Relaxed structures from a DFT study of Zn on Ga's site at the Ga core of the 90° Shockley partial in GaP (F-43m)

They can include metastable forms and reference structures, such as a clean host or a free molecule. Learned potentials proposed many of the starting structures, and made any amorphous part.

The defect in the dipole's cell (Ga287P288Zn, charge -1), relaxed in r2SCAN:
576
Lattice="18.8726 -18.9398 0.0166 21.1277 18.9398 -0.0294 0 0 15.4207" pbc="T T T"
P 19.659 -16.178 0.037
Ga 21.855 -15.374 0.034
P 15.076 -13.017 0.026
P 21.755 -13.013 0.019
Ga 17.305 -12.227 0.023
Ga 23.946 -12.182 0.007
P 10.558 -9.866 0.028
P 17.277 -9.86 0.014
Ga 12.799 -9.061 0.009
Ga 19.506 -9.072 0.008
P 19.542 -6.708 0.001
Ga 28.381 -5.953 0.002
Ga 8.28 -5.876 0.024
Ga 15.097 -5.91 0.002
P 34.838 -3.638 -0.002
P 8.212 -3.502 0.028
Ga 3.67 -2.762 0.036
P 36.766 -0.421 -0.005
Zn 13.847 0.632 -0.003
P 34.091 2.708 0.023
P 7.339 2.789 0.002
Ga 36.313 3.556 0.012
P 16.058 5.95 -0.014
P 22.682 5.922 -0.009
P 29.433 5.856 0.019
Ga 18.272 6.722 -0.012
Ga 24.928 6.698 -0.004
Ga 31.68 6.675 0.005
P 18.29 9.076 -0.004
P 24.96 9.069 -0.001
Ga 13.881 9.827 0.008
Ga 20.505 9.864 -0.005
Ga 27.198 9.861 0.009
P 13.853 12.167 0.042
P 20.467 12.223 -0.001
P 27.178 12.237 0.001
Ga 16.051 12.959 -0.008
Ga 22.684 13.013 -0.001
P 22.583 15.374 0.002
Ga 18.131 16.151 -0.003
P 3.346 -0.404 0.106
Ga 1.1 0.4 0.062
Ga 7.685 0.424 0.085
Ga 29.431 3.461 0.051
Ga 30.673 -2.889 0.173
P 31.282 -0.601 0.695
P 33.317 -0.594 1.686
Ga 10.668 0.641 1.728
P 11.767 -3.46 1.824
P 27.676 -0.461 1.805
Ga 23.41 0.402 1.845
P 18.431 -13.016 1.949
P 25.042 -12.974 1.923
Ga 20.645 -12.225 1.944
P 13.908 -9.874 1.943
P 20.613 -9.865 1.933
P 27.217 -9.848 1.912
Ga 16.152 -9.079 1.942
Ga 22.825 -9.066 1.93
Ga 29.44 -9.129 1.918
P 29.43 -6.802 1.92
P 16.193 -6.704 1.939
P 22.855 -6.71 1.92
Ga 18.439 -5.918 1.929
Ga 25.072 -5.93 1.914
Ga 11.705 -5.849 1.891
P 18.565 -3.552 1.926
P 25.164 -3.572 1.901
Ga 33.754 -2.913 1.938
Ga 20.816 -2.75 1.911
Ga 27.383 -2.819 1.907
Ga 14.101 -2.727 1.902
P 14.476 -0.396 1.938
P 21.134 -0.397 1.891
Ga 16.732 0.391 1.917
Ga 37.77 0.404 1.935
P 4.083 2.763 1.944
P 17.005 2.756 1.903
P 23.696 2.755 1.896
P 10.504 2.93 1.879
Ga 32.839 3.416 1.938
Ga 25.988 3.505 1.905
Ga 6.241 3.624 1.915
Ga 19.236 3.554 1.91
Ga 12.733 3.659 1.914
P 32.794 5.828 1.928
P 19.349 5.917 1.918
P 26.056 5.886 1.916
P 12.75 5.988 1.92
Ga 14.972 6.717 1.921
Ga 21.577 6.711 1.92
Ga 8.361 6.76 1.879
P 14.979 9.059 1.935
P 21.612 9.076 1.926
P 28.333 9.057 1.936
Ga 17.184 9.851 1.928
Ga 23.842 9.866 1.928
P 17.144 12.203 1.935
P 23.817 12.234 1.93
Ga 19.344 13.002 1.928
Ga 26.047 13.038 1.934
P 19.237 15.359 1.928
Ga 21.43 16.164 1.925
P 21.13 18.526 1.934
P 16.333 -16.175 1.96
Ga 18.545 -15.375 1.961
Ga 13.911 -12.265 1.952
Ga 9.438 -9.044 1.959
P 9.446 -6.645 1.95
Ga 31.63 -6.055 2.014
P 4.842 -3.532 1.968
Ga 7.073 -2.688 1.992
Ga 4.482 0.411 2.01
P 30.486 2.65 2.028
Ga 28.313 6.663 1.953
P 31.593 -3.727 2.121
P 6.79 -0.322 2.122
Ga 29.839 0.352 2.271
P 11.314 -0.398 3.696
Ga 26.625 0.348 3.737
Ga 26.111 -9.101 3.845
P 26.112 -6.766 3.843
P 12.813 -6.649 3.848
Ga 28.334 -6.079 3.846
Ga 21.768 -5.918 3.845
P 28.329 -3.764 3.823
P 21.887 -3.558 3.834
Ga 24.116 -2.766 3.828
Ga 10.719 -2.715 3.802
Ga 17.46 -2.746 3.848
P 24.394 -0.411 3.804
P 36.615 -0.416 3.799
Ga 20.05 0.402 3.832
Ga 34.313 0.374 3.798
P 13.741 2.782 3.831
P 20.334 2.758 3.831
Ga 22.589 3.547 3.83
Ga 36.298 3.54 3.847
Ga 15.96 3.558 3.841
P 22.693 5.916 3.84
P 9.457 6.037 3.813
Ga 18.256 6.706 3.848
Ga 24.941 6.697 3.845
Ga 11.672 6.759 3.847
P 11.665 9.085 3.845
P 24.976 9.075 3.85
Ga 18.117 16.167 3.849
P 19.653 -16.181 3.888
Ga 21.853 -15.38 3.889
P 15.068 -13.032 3.876
P 21.745 -13.023 3.872
Ga 17.299 -12.239 3.873
Ga 23.944 -12.224 3.866
P 10.558 -9.876 3.88
P 17.276 -9.872 3.865
P 23.905 -9.875 3.856
Ga 19.504 -9.081 3.86
Ga 12.792 -9.044 3.866
P 19.543 -6.718 3.85
Ga 15.079 -5.888 3.865
Ga 8.332 -5.801 3.887
P 34.826 -3.606 3.898
P 15.171 -3.516 3.866
P 8.343 -3.382 3.897
Ga 3.639 -2.768 3.884
P 3.317 -0.407 3.885
P 17.773 -0.391 3.866
Ga 1.076 0.396 3.876
Ga 13.533 0.423 3.893
P 27.081 2.696 3.851
P 34.054 2.729 3.852
P 7.271 2.895 3.869
Ga 9.439 3.719 3.853
P 16.04 5.916 3.85
P 29.425 5.855 3.902
Ga 31.68 6.663 3.863
P 18.279 9.064 3.856
Ga 13.886 9.815 3.872
Ga 20.494 9.858 3.854
Ga 27.218 9.882 3.862
P 13.863 12.143 3.908
P 20.454 12.218 3.858
P 27.217 12.275 3.857
Ga 16.041 12.98 3.869
Ga 22.67 13.008 3.855
P 22.558 15.368 3.855
Ga 30.454 -2.911 4.033
Ga 29.41 3.463 3.955
Ga 7.728 0.596 4.148
P 29.899 -0.604 4.462
Ga 9.92 0.6 5.272
P 27.843 -0.61 5.497
Ga 27.354 -2.916 5.749
P 10.521 2.844 5.713
P 16.299 -16.183 5.811
Ga 18.521 -15.392 5.812
P 18.418 -13.029 5.804
P 25.033 -12.978 5.808
Ga 13.947 -12.226 5.806
Ga 20.633 -12.237 5.8
P 13.927 -9.85 5.79
P 20.602 -9.876 5.79
P 27.211 -9.849 5.777
Ga 9.44 -9.051 5.811
Ga 16.167 -9.071 5.791
Ga 22.813 -9.078 5.781
Ga 29.431 -9.111 5.79
P 29.417 -6.786 5.794
P 9.448 -6.651 5.811
P 16.206 -6.705 5.778
P 22.838 -6.724 5.774
Ga 25.054 -5.952 5.77
Ga 31.622 -6.025 5.84
Ga 18.448 -5.919 5.776
Ga 11.704 -5.842 5.795
P 4.803 -3.565 5.803
P 18.574 -3.557 5.762
P 25.13 -3.601 5.76
P 11.758 -3.446 5.801
Ga 20.822 -2.755 5.762
Ga 33.704 -2.806 5.818
Ga 7.014 -2.71 5.81
Ga 14.081 -2.689 5.814
P 21.131 -0.402 5.751
P 33.437 -0.446 5.778
Ga 4.295 0.395 5.847
Ga 16.677 0.404 5.813
Ga 23.375 0.403 5.751
Ga 37.703 0.39 5.766
P 4.06 2.762 5.807
P 17.021 2.758 5.771
P 23.682 2.757 5.762
Ga 19.253 3.548 5.763
Ga 25.963 3.523 5.764
Ga 32.922 3.533 5.816
Ga 6.228 3.618 5.817
Ga 12.723 3.605 5.765
P 19.354 5.913 5.771
P 26.048 5.897 5.778
P 32.846 5.905 5.79
P 12.752 5.951 5.761
Ga 14.965 6.713 5.783
Ga 21.583 6.702 5.769
Ga 28.305 6.676 5.817
Ga 8.357 6.757 5.757
P 14.976 9.058 5.801
P 21.61 9.067 5.776
P 28.33 9.065 5.795
Ga 17.18 9.856 5.785
Ga 23.839 9.851 5.778
P 17.139 12.209 5.797
P 23.804 12.217 5.778
Ga 19.337 13.017 5.784
Ga 26.029 13.014 5.78
P 19.227 15.377 5.785
Ga 21.423 16.175 5.781
P 21.116 18.538 5.77
P 31.577 -3.699 5.901
P 6.484 -0.39 5.886
P 14.379 -0.331 5.927
P 30.693 2.704 5.863
Ga 31.262 0.39 6.08
P 9.776 -0.384 7.431
Ga 10.4 -2.683 7.639
P 24.531 -0.41 7.617
Ga 26.891 0.342 7.563
P 19.638 -16.185 7.743
Ga 21.834 -15.384 7.744
P 15.072 -13.024 7.738
P 21.74 -13.024 7.73
Ga 17.301 -12.235 7.734
Ga 23.93 -12.198 7.723
P 10.56 -9.872 7.741
P 17.277 -9.868 7.721
P 23.901 -9.855 7.713
Ga 12.801 -9.065 7.722
Ga 19.504 -9.078 7.718
Ga 26.11 -9.084 7.702
P 26.112 -6.75 7.702
P 12.842 -6.684 7.7
P 19.541 -6.713 7.707
Ga 28.322 -6.016 7.718
Ga 8.263 -5.891 7.738
Ga 15.1 -5.912 7.707
Ga 21.768 -5.916 7.703
P 28.365 -3.699 7.705
P 21.89 -3.553 7.692
P 8.176 -3.527 7.741
P 15.227 -3.55 7.693
Ga 3.655 -2.762 7.743
Ga 17.498 -2.761 7.695
Ga 24.122 -2.749 7.686
P 17.837 -0.41 7.681
P 36.692 -0.41 7.721
Ga 20.069 0.402 7.673
P 27.127 2.706 7.662
P 34.072 2.712 7.735
P 7.333 2.777 7.714
P 20.339 2.758 7.692
P 13.816 2.893 7.7
Ga 36.291 3.545 7.724
Ga 9.485 3.647 7.652
Ga 16.01 3.618 7.699
Ga 22.588 3.553 7.691
P 29.441 5.835 7.734
P 22.686 5.916 7.7
P 9.46 5.984 7.668
P 16.074 5.959 7.707
Ga 11.671 6.733 7.687
Ga 18.282 6.732 7.7
Ga 24.932 6.689 7.706
Ga 31.683 6.667 7.725
P 11.666 9.065 7.691
P 18.294 9.083 7.708
P 24.958 9.06 7.709
Ga 13.873 9.845 7.727
Ga 27.195 9.849 7.723
Ga 20.506 9.871 7.704
P 20.463 12.23 7.707
P 27.166 12.222 7.714
Ga 16.025 13.005 7.72
Ga 22.678 13.016 7.707
P 22.57 15.376 7.705
Ga 18.101 16.172 7.715
P 34.798 -3.587 7.751
Ga 30.538 -2.863 7.826
P 30.195 -0.599 7.819
P 3.314 -0.406 7.806
Ga 34.413 0.332 7.802
Ga 1.062 0.392 7.752
Ga 7.578 0.393 7.798
Ga 29.443 3.427 7.768
P 13.837 12.187 7.762
Ga 13.381 0.595 7.918
Ga 11.169 0.6 9.018
P 11.776 -3.434 9.511
Ga 23.413 0.395 9.548
P 10.558 2.843 9.549
P 25.04 -12.982 9.634
P 20.607 -9.869 9.646
P 27.216 -9.847 9.622
Ga 16.155 -9.084 9.649
Ga 22.817 -9.07 9.643
Ga 29.44 -9.117 9.631
P 29.431 -6.793 9.63
P 16.199 -6.713 9.641
P 22.843 -6.715 9.635
Ga 18.443 -5.923 9.636
Ga 25.058 -5.935 9.629
Ga 11.71 -5.826 9.594
P 18.574 -3.558 9.63
P 25.146 -3.581 9.619
Ga 20.822 -2.752 9.619
Ga 27.361 -2.818 9.613
Ga 14.129 -2.706 9.599
P 27.662 -0.47 9.603
P 14.648 -0.389 9.626
P 21.147 -0.399 9.593
Ga 16.843 0.398 9.628
Ga 37.776 0.396 9.64
P 17.046 2.762 9.622
P 23.703 2.751 9.609
Ga 25.997 3.499 9.611
Ga 6.235 3.611 9.617
Ga 19.263 3.56 9.622
Ga 12.72 3.688 9.603
P 32.801 5.825 9.648
P 19.362 5.921 9.627
P 26.061 5.881 9.627
P 12.766 6.011 9.627
Ga 14.982 6.737 9.632
Ga 21.586 6.715 9.628
Ga 8.361 6.761 9.587
P 28.338 9.049 9.649
P 14.983 9.077 9.646
P 21.615 9.079 9.632
Ga 17.186 9.867 9.635
Ga 23.843 9.867 9.635
P 17.143 12.216 9.639
P 23.813 12.234 9.636
Ga 19.343 13.014 9.635
Ga 26.042 13.036 9.643
P 19.236 15.367 9.632
Ga 21.428 16.167 9.633
P 21.141 18.529 9.647
P 16.325 -16.179 9.672
Ga 18.534 -15.381 9.672
P 18.428 -13.02 9.661
Ga 13.913 -12.265 9.667
Ga 20.64 -12.229 9.657
P 13.911 -9.875 9.654
Ga 9.441 -9.043 9.669
P 9.452 -6.641 9.658
Ga 31.609 -5.955 9.71
P 4.83 -3.537 9.675
Ga 7.058 -2.695 9.708
Ga 33.732 -2.711 9.682
P 33.247 -0.433 9.67
Ga 4.453 0.405 9.721
P 30.529 2.621 9.742
P 4.071 2.759 9.651
Ga 32.861 3.407 9.672
Ga 28.322 6.649 9.665
P 31.576 -3.615 9.78
P 6.741 -0.337 9.848
Ga 29.976 0.289 9.924
P 11.345 -0.348 11.238
Ga 26.57 0.363 11.45
Ga 34.482 0.358 11.443
P 28.33 -3.764 11.53
Ga 24.109 -2.767 11.543
Ga 10.759 -2.644 11.489
P 24.358 -0.411 11.534
Ga 13.565 0.393 11.527
Ga 20.1 0.403 11.544
P 13.751 2.771 11.509
P 20.347 2.763 11.549
Ga 15.959 3.555 11.542
Ga 22.596 3.555 11.538
Ga 9.469 3.688 11.476
P 22.697 5.923 11.55
P 9.466 6.018 11.504
Ga 24.943 6.705 11.549
Ga 11.672 6.773 11.544
P 19.656 -16.18 11.6
Ga 21.855 -15.381 11.598
P 15.081 -13.021 11.59
P 21.748 -13.023 11.585
Ga 17.306 -12.23 11.586
Ga 23.946 -12.224 11.573
P 10.558 -9.877 11.592
P 17.28 -9.866 11.577
P 23.907 -9.874 11.567
Ga 19.505 -9.077 11.573
Ga 26.113 -9.1 11.553
Ga 12.791 -9.039 11.573
P 26.114 -6.766 11.554
P 19.542 -6.715 11.565
P 12.814 -6.643 11.55
Ga 28.336 -6.075 11.554
Ga 15.085 -5.899 11.562
Ga 21.765 -5.915 11.56
Ga 8.341 -5.785 11.59
P 21.881 -3.556 11.553
P 34.84 -3.595 11.575
P 15.191 -3.536 11.553
P 8.368 -3.367 11.596
Ga 3.645 -2.768 11.595
Ga 17.478 -2.753 11.554
P 3.341 -0.405 11.621
P 17.861 -0.406 11.568
P 36.743 -0.407 11.576
Ga 1.099 0.399 11.591
P 27.078 2.696 11.568
P 34.092 2.722 11.584
P 7.287 2.885 11.563
Ga 36.307 3.552 11.567
P 29.433 5.828 11.617
P 16.048 5.915 11.554
Ga 18.261 6.706 11.553
Ga 31.682 6.659 11.573
P 11.666 9.099 11.554
P 18.285 9.063 11.557
P 24.979 9.083 11.558
Ga 13.882 9.848 11.571
Ga 20.498 9.86 11.56
Ga 27.222 9.889 11.567
P 13.857 12.184 11.592
P 20.459 12.219 11.561
P 27.224 12.282 11.563
Ga 16.044 13 11.568
Ga 22.673 13.01 11.563
P 22.564 15.37 11.562
Ga 18.135 16.174 11.564
Ga 30.454 -2.903 11.738
Ga 29.425 3.419 11.657
Ga 7.741 0.582 11.837
P 29.913 -0.608 12.283
Ga 9.993 0.644 12.85
P 27.832 -0.601 13.188
Ga 27.361 -2.903 13.441
P 33.507 -0.443 13.419
P 10.523 2.874 13.388
Ga 12.722 3.618 13.421
Ga 8.37 6.753 13.447
P 16.324 -16.176 13.529
Ga 18.538 -15.38 13.528
P 18.428 -13.018 13.517
P 25.044 -12.975 13.514
Ga 13.948 -12.224 13.513
Ga 20.642 -12.229 13.512
P 20.608 -9.868 13.502
P 13.925 -9.847 13.499
P 27.222 -9.848 13.482
Ga 16.165 -9.067 13.502
Ga 22.82 -9.071 13.492
Ga 29.439 -9.102 13.502
Ga 9.441 -9.043 13.517
P 29.435 -6.77 13.503
P 16.202 -6.701 13.49
P 22.846 -6.717 13.488
P 9.454 -6.641 13.516
Ga 25.064 -5.95 13.481
Ga 31.642 -6.017 13.547
Ga 18.445 -5.918 13.491
Ga 11.709 -5.828 13.496
P 4.82 -3.556 13.514
P 18.571 -3.556 13.482
P 25.142 -3.6 13.475
P 11.773 -3.431 13.493
Ga 20.817 -2.753 13.48
Ga 33.752 -2.807 13.494
Ga 7.043 -2.715 13.51
Ga 14.109 -2.722 13.498
P 14.484 -0.395 13.494
P 21.121 -0.399 13.49
Ga 16.743 0.388 13.473
Ga 23.352 0.416 13.469
Ga 37.813 0.405 13.486
P 4.077 2.766 13.516
P 17.012 2.753 13.479
P 23.677 2.767 13.477
Ga 19.244 3.55 13.474
Ga 25.954 3.543 13.463
Ga 32.946 3.527 13.515
Ga 6.246 3.621 13.506
P 19.354 5.914 13.48
P 26.045 5.912 13.486
P 32.846 5.901 13.503
P 12.752 5.962 13.453
Ga 14.965 6.72 13.477
Ga 21.582 6.706 13.478
Ga 28.305 6.681 13.514
P 14.977 9.065 13.494
P 21.612 9.07 13.485
P 28.332 9.071 13.501
Ga 17.187 9.847 13.485
Ga 23.841 9.857 13.486
P 17.153 12.195 13.485
P 23.81 12.223 13.488
Ga 19.35 13.008 13.492
Ga 26.038 13.021 13.487
P 19.25 15.365 13.491
Ga 21.443 16.171 13.496
P 21.186 18.538 13.505
P 31.614 -3.681 13.603
P 6.559 -0.388 13.625
Ga 4.346 0.403 13.579
P 30.706 2.683 13.608
Ga 31.337 0.38 13.871
P 10.027 -0.322 15.159
Ga 26.842 0.38 15.238
P 24.526 -0.404 15.318
Ga 34.547 0.357 15.333
Ga 9.477 3.666 15.322
P 23.923 -9.835 15.421
Ga 26.137 -9.059 15.408
P 12.838 -6.679 15.407
P 26.16 -6.709 15.411
Ga 21.771 -5.913 15.415
P 28.446 -3.592 15.41
P 15.219 -3.547 15.414
P 21.892 -3.549 15.407
Ga 17.488 -2.758 15.412
Ga 24.127 -2.752 15.393
Ga 10.456 -2.68 15.364
P 17.802 -0.406 15.411
Ga 20.04 0.405 15.404
P 27.113 2.729 15.363
P 20.325 2.761 15.405
P 13.738 2.899 15.387
Ga 15.962 3.606 15.398
Ga 22.575 3.56 15.403
P 9.464 5.995 15.375
Ga 11.68 6.727 15.388
P 11.672 9.059 15.401
